Relaxed structures: Pna21 LiB3O5(100) on R-3c Ba3W2O9(01-12)

2 cells of LiB3O5(100) on 1 of Ba3W2O9(01-12), with [010] along [01-1-1]; the film is strained by +1.5% and −2.3% in the plane and +1.3% along its normal. The learned potential PET-MAD placed the film on the substrate, for up to three pairs of terminations. DFT then relaxed up to 6 Å on each side of the interface, with the rest of the substrate held and the rest of the film rigid, and the same atoms of each slab alone.

The interface (60 B, 24 Ba, 20 Li, 172 O and 16 W atoms), relaxed in r2SCAN+rVV10:
292
Lattice="7.4355 0 0 0 10.1004 0 0 0 60.48" pbc="T T F"
O 0.381 1.061 7.335
O 4.097 3.995 7.333
O 5.286 6.638 8.139
O 1.572 8.513 8.139
Ba 5.264 1.65 8.331
Ba 1.543 3.405 8.329
W 0.996 0.012 8.664
W 4.714 5.038 8.665
O 2.638 0.845 8.926
O 6.358 4.207 8.925
O 2.86 5.703 9.121
O 6.577 9.451 9.119
Ba 0.081 6.855 9.895
Ba 3.799 8.298 9.893
O 0.157 1.526 9.989
O 3.875 3.525 9.986
O 4.876 5.76 10.665
O 1.159 9.39 10.665
O 5.101 0.82 10.839
O 1.382 4.233 10.837
W 6.721 0.026 11.094
W 3.002 5.028 11.093
O 6.231 8.463 11.647
Ba 2.436 1.629 11.697
Ba 6.155 3.424 11.698
O 2.516 6.691 11.65
O 7.344 0.786 12.609
O 3.624 4.264 12.608
O 7.287 5.863 12.748
O 3.57 9.287 12.748
O 4.693 1.64 13.636
O 0.975 3.41 13.636
Ba 4.75 6.717 13.596
Ba 1.032 8.433 13.596
W 4.206 0 14.239
W 0.488 5.05 14.239
O 2.079 5.877 14.51
O 5.797 9.274 14.51
O 2.296 0.737 14.596
O 6.014 4.313 14.596
Ba 7.015 1.716 15.388
Ba 3.297 3.334 15.388
O 7.015 6.524 15.388
O 3.297 8.627 15.388
O 4.298 0.737 16.179
O 0.58 4.313 16.179
O 4.515 5.877 16.265
O 0.797 9.274 16.265
W 2.388 0 16.536
W 6.106 5.05 16.536
O 1.901 1.64 17.139
O 5.619 3.41 17.139
Ba 1.844 6.717 17.179
Ba 5.562 8.433 17.179
O 6.742 5.863 18.027
O 3.025 9.287 18.027
O 6.712 0.813 18.175
O 2.994 4.237 18.175
Ba 4.175 1.667 19.023
Ba 0.457 3.383 19.023
O 4.117 6.69 19.063
O 0.4 8.461 19.063
W 7.348 0 19.666
W 3.63 5.05 19.666
O 1.504 0.827 19.937
O 5.222 4.223 19.937
O 1.721 5.787 20.023
O 5.439 9.364 20.023
O 6.439 1.474 20.814
O 2.722 3.576 20.814
Ba 6.439 6.766 20.814
Ba 2.722 8.384 20.814
O 3.723 5.787 21.606
O 0.005 9.364 21.606
O 3.94 0.827 21.692
O 0.222 4.223 21.692
W 5.531 0 21.963
W 1.813 5.05 21.963
Ba 1.269 1.667 22.606
Ba 4.986 3.383 22.606
O 1.326 6.69 22.566
O 5.044 8.461 22.566
O 6.172 0.814 23.451
O 2.443 4.228 23.452
O 6.1 5.852 23.597
O 2.426 9.289 23.597
O 3.552 1.622 24.53
O 7.234 3.418 24.52
Ba 3.58 6.681 24.513
Ba 7.318 8.431 24.476
W 6.718 5.066 25.105
W 3.057 10.065 25.097
O 0.89 5.871 25.368
O 4.67 9.284 25.377
O 1.179 0.738 25.497
O 4.833 4.302 25.476
Ba 5.931 1.771 26.194
Ba 2.236 3.281 26.183
O 5.824 6.54 26.234
O 2.178 8.6 26.232
O 6.822 4.352 27.042
O 3.159 0.67 27.071
O 7.16 9.265 27.122
O 3.308 5.772 27.182
W 4.965 5.022 27.51
W 1.325 10.076 27.469
Ba 0.758 6.532 28.011
Ba 4.626 8.513 28.009
O 0.732 1.578 28.065
O 4.47 3.407 28.068
O 5.464 6.077 28.873
O 1.875 9.1 28.907
Li 0.266 2.717 29.483
O 0.13 4.473 29.846
O 6.366 9.553 29.927
Li 0.818 9.323 30.411
B 7.009 5.286 30.688
B 6.17 0.38 30.814
O 0.113 6.608 30.849
O 7.089 1.464 30.993
O 5.949 5.002 31.602
O 5.136 0.34 31.769
B 7.327 7.36 31.948
B 7.14 2.258 32.129
O 0.714 8.417 32.179
O 0.747 3.049 32.325
B 5.58 5.85 32.582
O 6.259 7.061 32.809
B 5.18 1.104 32.88
O 6.068 2.147 33.047
O 2.343 4.653 33.079
O 2.299 9.845 33.182
B 1.259 3.737 33.474
O 4.548 5.58 33.45
B 1.229 8.885 33.45
B 3.552 4.618 33.63
B 3.461 9.783 33.818
O 4.355 0.765 33.922
O 0.16 4.537 34.133
O 0.11 9.568 34.168
O 1.682 7.779 34.319
Li 5.937 8.38 34.333
O 1.698 2.756 34.465
Li 5.91 3.534 34.463
O 3.893 8.66 34.525
O 3.917 3.637 34.566
B 2.863 7.801 34.963
B 2.896 2.803 35.06
B 0.429 0.254 35.233
B 0.453 5.316 35.203
O 6.871 1.144 35.645
O 6.88 6.22 35.602
O 1.61 0.22 35.893
Li 4.876 1.097 35.939
O 1.603 5.266 35.907
Li 4.916 6.25 36.122
O 3.15 7.057 36.082
O 3.17 2.041 36.165
B 7.235 2.219 36.438
O 6.284 3.208 36.434
B 7.235 7.269 36.438
O 6.284 8.258 36.434
B 2.059 1.279 36.791
B 2.059 6.329 36.791
O 0.959 2.219 37.145
O 0.959 7.269 37.145
O 4.679 4.746 37.308
O 4.679 9.796 37.308
B 5.776 3.802 37.663
B 5.776 8.853 37.663
O 2.567 0.68 38.018
B 3.519 4.743 38.015
O 2.567 5.73 38.018
B 3.519 9.793 38.015
O 6.878 4.538 38.323
O 6.878 9.589 38.323
O 5.337 2.74 38.563
Li 1.174 3.564 38.601
O 5.337 7.79 38.563
Li 1.174 8.615 38.601
O 3.186 3.7 38.866
O 3.186 8.75 38.866
B 4.19 2.817 39.261
B 4.19 7.867 39.261
B 6.607 0.267 39.408
B 6.607 5.318 39.408
O 0.182 1.127 39.832
O 0.182 6.177 39.832
O 5.439 0.247 40.076
Li 2.183 1.065 40.071
O 5.439 5.297 40.076
Li 2.183 6.115 40.071
O 3.907 2.05 40.349
O 3.907 7.1 40.349
B 7.259 2.181 40.66
O 0.765 3.174 40.656
B 7.259 7.231 40.66
O 0.765 8.225 40.656
B 4.992 1.288 40.997
B 4.992 6.338 40.997
O 6.096 2.22 41.352
O 6.096 7.27 41.352
O 2.377 4.746 41.511
O 2.377 9.796 41.511
B 1.275 3.812 41.868
B 1.275 8.863 41.868
O 4.48 0.65 42.208
B 3.54 4.707 42.203
O 4.48 5.7 42.208
B 3.54 9.757 42.203
O 0.189 4.576 42.511
O 0.189 9.626 42.511
O 1.722 2.772 42.789
Li 5.901 3.587 42.791
O 1.722 7.823 42.789
Li 5.901 8.637 42.791
O 3.903 3.652 43.03
O 3.903 8.702 43.03
B 2.89 2.795 43.456
B 2.89 7.845 43.456
B 0.472 0.293 43.6
B 0.472 5.343 43.6
O 6.904 1.175 43.997
O 6.904 6.226 43.997
O 1.62 0.22 44.298
Li 4.891 1.039 44.261
O 1.62 5.271 44.298
Li 4.891 6.089 44.261
O 3.161 2.015 44.541
O 3.161 7.065 44.541
B 7.235 2.219 44.849
O 6.284 3.208 44.845
B 7.235 7.269 44.849
O 6.284 8.258 44.845
B 2.059 1.279 45.202
B 2.059 6.329 45.202
O 0.959 2.219 45.556
O 0.959 7.269 45.556
O 4.679 4.746 45.719
O 4.679 9.796 45.719
B 5.776 3.802 46.074
B 5.776 8.853 46.074
O 2.567 0.68 46.429
B 3.519 4.743 46.425
O 2.567 5.73 46.429
B 3.519 9.793 46.425
O 6.87 4.536 46.759
O 6.87 9.586 46.759
Li 1.157 3.601 46.935
Li 1.157 8.652 46.935
O 5.315 2.74 46.957
O 5.315 7.79 46.957
O 3.156 3.683 47.237
O 3.156 8.733 47.237
B 4.158 2.794 47.644
B 4.158 7.844 47.644
B 6.587 0.242 47.862
B 6.587 5.293 47.862
O 0.189 1.076 48.319
O 0.189 6.126 48.319
Li 2.213 0.913 48.399
Li 2.213 5.964 48.399
O 5.403 0.226 48.489
O 5.403 5.276 48.489
O 3.857 2.021 48.717
O 3.857 7.071 48.717
B 7.237 2.146 49.123
O 0.763 3.17 49.123
B 7.237 7.197 49.123
O 0.763 8.221 49.123
B 4.964 1.287 49.408
B 4.964 6.337 49.408
O 6.057 2.221 49.719
O 6.057 7.272 49.719
O 2.462 4.617 49.872
O 2.462 9.667 49.872
B 1.679 3.484 50.099
B 1.679 8.534 50.099
O 4.441 0.732 50.634
O 4.441 5.782 50.634
B 3.461 4.891 50.815
B 3.461 9.941 50.815
O 1.831 2.707 51.187
O 1.831 7.757 51.187
O 3.433 4.243 52.025
O 3.433 9.293 52.025
B 2.803 2.968 52.208
B 2.803 8.018 52.208
Li 4.048 0.687 53.033
Li 4.048 5.737 53.033
O 3.126 2.158 53.148
O 3.126 7.208 53.148

The strained slab of Pna21 LiB3O5(100) alone (60 B, 20 Li and 100 O atoms), relaxed in r2SCAN+rVV10:
180
Lattice="7.4355 0 0 0 10.1004 0 0 0 38.4" pbc="T T F"
Li 0.051 3.103 7.381
O 6.745 4.666 7.52
O 6.891 9.707 7.588
Li 0.478 8.298 7.831
B 6.539 0.427 8.512
B 6.501 5.462 8.496
O 7.133 1.731 8.652
O 7.202 6.698 8.701
O 5.573 0.162 9.533
O 5.542 5.217 9.533
B 7.188 2.38 9.865
B 7.209 7.367 9.897
O 0.742 3.244 10.074
O 0.746 8.278 10.059
B 5.409 0.962 10.605
B 5.406 6 10.618
O 6.185 2.099 10.813
O 6.203 7.123 10.838
O 2.348 4.735 10.995
O 2.354 9.776 10.972
B 1.259 3.793 11.297
B 1.267 8.842 11.288
O 4.484 0.65 11.578
B 3.527 4.668 11.594
O 4.484 5.701 11.595
B 3.531 9.717 11.582
O 0.146 4.517 11.994
O 0.155 9.575 11.974
O 1.7 2.731 12.22
O 1.706 7.785 12.212
Li 5.941 3.42 12.288
Li 5.945 8.477 12.289
O 3.921 3.594 12.393
O 3.923 8.65 12.392
B 2.885 2.754 12.846
B 2.889 7.807 12.845
B 0.458 0.247 13.052
B 0.452 5.292 13.066
O 6.889 1.136 13.462
O 6.885 6.183 13.472
O 1.618 0.196 13.738
O 1.617 5.244 13.745
Li 4.888 1.052 13.766
Li 4.886 6.097 13.761
O 3.169 1.993 13.95
O 3.169 7.047 13.949
B 7.249 2.198 14.279
O 6.298 3.187 14.274
B 7.249 7.248 14.279
O 6.298 8.237 14.274
B 2.073 1.257 14.632
B 2.073 6.308 14.632
O 0.973 2.198 14.986
O 0.973 7.248 14.986
O 4.693 4.725 15.149
O 4.693 9.775 15.149
B 5.79 3.781 15.503
B 5.79 8.831 15.503
O 2.582 0.659 15.858
B 3.533 4.722 15.855
O 2.582 5.709 15.858
B 3.533 9.772 15.855
O 6.892 4.517 16.163
O 6.892 9.567 16.163
O 5.351 2.719 16.403
Li 1.188 3.543 16.442
O 5.351 7.769 16.403
Li 1.188 8.594 16.442
O 3.2 3.679 16.706
O 3.2 8.729 16.706
B 4.204 2.796 17.101
B 4.204 7.846 17.101
B 6.621 0.246 17.248
B 6.621 5.296 17.248
O 0.197 1.106 17.673
O 0.197 6.156 17.673
O 5.454 0.226 17.917
Li 2.197 1.044 17.911
O 5.454 5.276 17.917
Li 2.197 6.094 17.911
O 3.921 2.029 18.19
O 3.921 7.079 18.19
B 7.273 2.16 18.5
O 0.779 3.153 18.496
B 7.273 7.21 18.5
O 0.779 8.203 18.496
B 5.006 1.267 18.837
B 5.006 6.317 18.837
O 6.11 2.199 19.192
O 6.11 7.249 19.192
O 2.391 4.725 19.351
O 2.391 9.775 19.351
B 1.289 3.791 19.708
B 1.289 8.841 19.708
O 4.494 0.629 20.049
B 3.554 4.686 20.043
O 4.494 5.679 20.049
B 3.554 9.736 20.043
O 0.203 4.555 20.352
O 0.203 9.605 20.352
O 1.736 2.751 20.629
Li 5.915 3.566 20.631
O 1.736 7.801 20.629
Li 5.915 8.616 20.631
O 3.917 3.631 20.87
O 3.917 8.681 20.87
B 2.905 2.773 21.296
B 2.905 7.824 21.296
B 0.487 0.272 21.44
B 0.487 5.322 21.44
O 6.918 1.154 21.838
O 6.918 6.205 21.838
O 1.634 0.199 22.138
Li 4.905 1.017 22.101
O 1.634 5.25 22.138
Li 4.905 6.068 22.101
O 3.175 1.994 22.381
O 3.175 7.044 22.381
B 7.249 2.198 22.69
O 6.298 3.187 22.685
B 7.249 7.248 22.69
O 6.298 8.237 22.685
B 2.073 1.257 23.043
B 2.073 6.308 23.043
O 0.973 2.198 23.397
O 0.973 7.248 23.397
O 4.693 4.725 23.56
O 4.693 9.775 23.56
B 5.79 3.781 23.914
B 5.79 8.831 23.914
O 2.582 0.659 24.269
B 3.533 4.722 24.266
O 2.582 5.709 24.269
B 3.533 9.772 24.266
O 6.885 4.515 24.599
O 6.885 9.565 24.599
O 5.33 2.719 24.797
Li 1.172 3.58 24.775
O 5.33 7.769 24.797
Li 1.172 8.63 24.775
O 3.17 3.662 25.078
O 3.17 8.712 25.078
B 4.172 2.772 25.484
B 4.172 7.823 25.484
B 6.602 0.221 25.703
B 6.602 5.271 25.703
Li 2.228 0.892 26.239
O 0.203 1.055 26.16
Li 2.228 5.942 26.239
O 0.203 6.105 26.16
O 5.418 0.205 26.329
O 5.418 5.255 26.329
O 3.871 2 26.557
O 3.871 7.05 26.557
B 7.251 2.125 26.964
O 0.777 3.149 26.963
B 7.251 7.175 26.964
O 0.777 8.2 26.963
B 4.978 1.266 27.248
B 4.978 6.316 27.248
O 6.071 2.2 27.559
O 6.071 7.25 27.559
O 2.477 4.596 27.712
O 2.477 9.646 27.712
B 1.693 3.463 27.939
B 1.693 8.513 27.939
O 4.455 0.711 28.474
O 4.455 5.761 28.474
B 3.475 4.87 28.655
B 3.475 9.92 28.655
O 1.845 2.685 29.028
O 1.845 7.735 29.028
O 3.447 4.222 29.866
O 3.447 9.272 29.866
B 2.817 2.947 30.048
B 2.817 7.997 30.048
Li 4.062 0.666 30.873
Li 4.062 5.716 30.873
O 3.14 2.137 30.988
O 3.14 7.187 30.988

The strained slab of Pna21 LiB3O5(100) alone (60 B, 20 Li and 100 O atoms), relaxed in r2SCAN+rVV10:
180
Lattice="7.4355 0 0 0 10.1004 0 0 0 34.56" pbc="T T F"
O 3.541 6.138 6.945
O 3.892 1.218 7.326
B 2.978 0.278 7.731
B 2.633 5.405 7.651
B 4.705 6.293 7.682
B 5.179 1.027 7.826
O 5.252 7.48 7.922
O 3.251 9.076 7.913
O 6.067 2.007 8.049
Li 6.853 3.729 7.988
O 1.4 5.943 7.972
O 1.71 0.825 8.093
O 5.534 9.824 8.16
O 3.008 4.226 8.254
O 5.234 5.108 8.293
B 4.585 8.752 8.449
Li 7.263 0.332 8.472
B 4.262 4.257 8.836
B 1.663 6.83 9.011
B 1.894 1.774 9.084
O 0.908 2.726 9.315
O 0.714 7.759 9.374
O 2.858 6.774 9.639
Li 6.186 7.521 9.742
O 2.986 1.731 9.855
Li 6.175 2.551 9.947
O 4.503 8.523 9.893
O 4.507 3.574 9.978
B 1.105 8.785 10.243
B 1.16 3.736 10.262
O 0.13 4.611 10.332
O 0.159 9.772 10.322
B 3.41 7.852 10.517
B 3.416 2.829 10.687
O 2.289 8.798 10.89
O 2.301 3.756 11.002
O 5.983 1.187 11.213
O 5.966 6.202 11.162
B 7.073 0.233 11.549
B 7.061 5.272 11.532
O 3.836 7.192 11.782
B 4.824 1.201 11.92
O 3.941 2.254 11.922
B 4.79 6.219 11.85
O 0.733 0.977 12.207
O 0.715 6.029 12.191
O 6.608 4.231 12.432
O 6.608 9.281 12.432
Li 2.445 0.005 12.471
Li 2.445 5.055 12.471
O 4.457 0.14 12.735
O 4.457 5.191 12.735
B 5.461 4.308 13.13
B 5.461 9.358 13.13
B 0.442 1.758 13.277
B 0.442 6.808 13.277
O 1.454 2.618 13.702
O 1.454 7.668 13.702
O 6.71 1.738 13.946
Li 3.454 2.556 13.94
O 6.71 6.788 13.946
Li 3.454 7.606 13.94
O 5.178 3.541 14.219
O 5.178 8.591 14.219
B 1.094 3.672 14.529
O 2.036 4.665 14.525
B 1.094 8.722 14.529
O 2.036 9.715 14.525
B 6.263 2.779 14.866
B 6.263 7.829 14.866
O 7.367 3.71 15.221
O 7.367 8.761 15.221
O 3.648 1.186 15.38
O 3.648 6.237 15.38
B 2.546 0.253 15.737
B 2.546 5.303 15.737
B 4.811 1.147 16.072
O 5.751 2.141 16.078
B 4.811 6.197 16.072
O 5.751 7.191 16.078
O 1.46 1.016 16.381
O 1.46 6.067 16.381
Li 7.172 0.028 16.66
O 2.993 4.263 16.658
Li 7.172 5.078 16.66
O 2.993 9.313 16.658
O 5.174 0.092 16.899
O 5.174 5.143 16.899
B 4.162 4.285 17.325
B 4.162 9.335 17.325
B 1.744 1.784 17.469
B 1.744 6.834 17.469
O 0.74 2.666 17.867
O 0.74 7.716 17.867
Li 6.162 2.529 18.13
Li 6.162 7.58 18.13
O 2.891 1.711 18.167
O 2.891 6.761 18.167
O 4.432 3.505 18.41
O 4.432 8.556 18.41
B 1.071 3.71 18.718
O 0.12 4.699 18.714
B 1.071 8.76 18.718
O 0.12 9.749 18.714
B 3.33 2.769 19.072
B 3.33 7.819 19.072
O 2.23 3.71 19.425
O 2.23 8.76 19.425
O 5.95 1.187 19.589
O 5.95 6.237 19.589
B 7.047 0.243 19.943
B 7.047 5.293 19.943
B 4.79 1.183 20.295
O 3.839 2.171 20.298
B 4.79 6.233 20.295
O 3.839 7.221 20.298
O 0.714 0.979 20.603
O 0.714 6.029 20.603
O 6.608 4.231 20.843
O 6.608 9.281 20.843
Li 2.445 0.005 20.881
Li 2.445 5.055 20.881
O 4.457 0.14 21.146
O 4.457 5.191 21.146
B 5.461 4.308 21.541
B 5.461 9.358 21.541
B 0.442 1.758 21.688
B 0.442 6.808 21.688
O 1.454 2.618 22.112
O 1.454 7.668 22.112
O 6.71 1.738 22.357
Li 3.454 2.556 22.351
O 6.71 6.788 22.357
Li 3.454 7.606 22.351
O 5.178 3.541 22.63
O 5.178 8.591 22.63
B 1.111 3.68 22.934
O 2.074 4.657 22.924
B 1.111 8.731 22.934
O 2.074 9.707 22.924
B 6.276 2.789 23.268
B 6.276 7.839 23.268
O 7.385 3.712 23.631
O 7.385 8.762 23.631
O 3.664 1.167 23.831
O 3.664 6.217 23.831
B 2.614 0.162 24.158
B 2.614 5.212 24.158
B 4.829 1.197 24.528
O 5.758 2.197 24.495
B 4.829 6.247 24.528
O 5.758 7.247 24.495
O 1.508 0.764 24.922
O 1.508 5.814 24.922
O 3.154 4.126 24.967
O 3.154 9.176 24.967
Li 7.186 4.981 25.257
Li 7.186 10.031 25.257
O 5.198 0.183 25.408
O 5.198 5.233 25.408
B 4.252 4.288 25.724
B 4.252 9.338 25.724
B 1.71 1.401 26.094
B 1.71 6.451 26.094
Li 6.239 2.695 26.444
Li 6.239 7.745 26.444
O 2.99 1.614 26.584
O 2.99 6.664 26.584
O 0.653 2.01 26.706
O 0.653 7.061 26.706
O 4.43 3.466 26.827
O 4.43 8.516 26.827
O 7.354 4.194 26.946
O 7.354 9.244 26.946
B 3.185 2.878 27.081
B 3.185 7.928 27.081
B 0.884 3.355 27.154
B 0.884 8.405 27.154
O 2.185 3.618 27.618
O 2.185 8.668 27.618
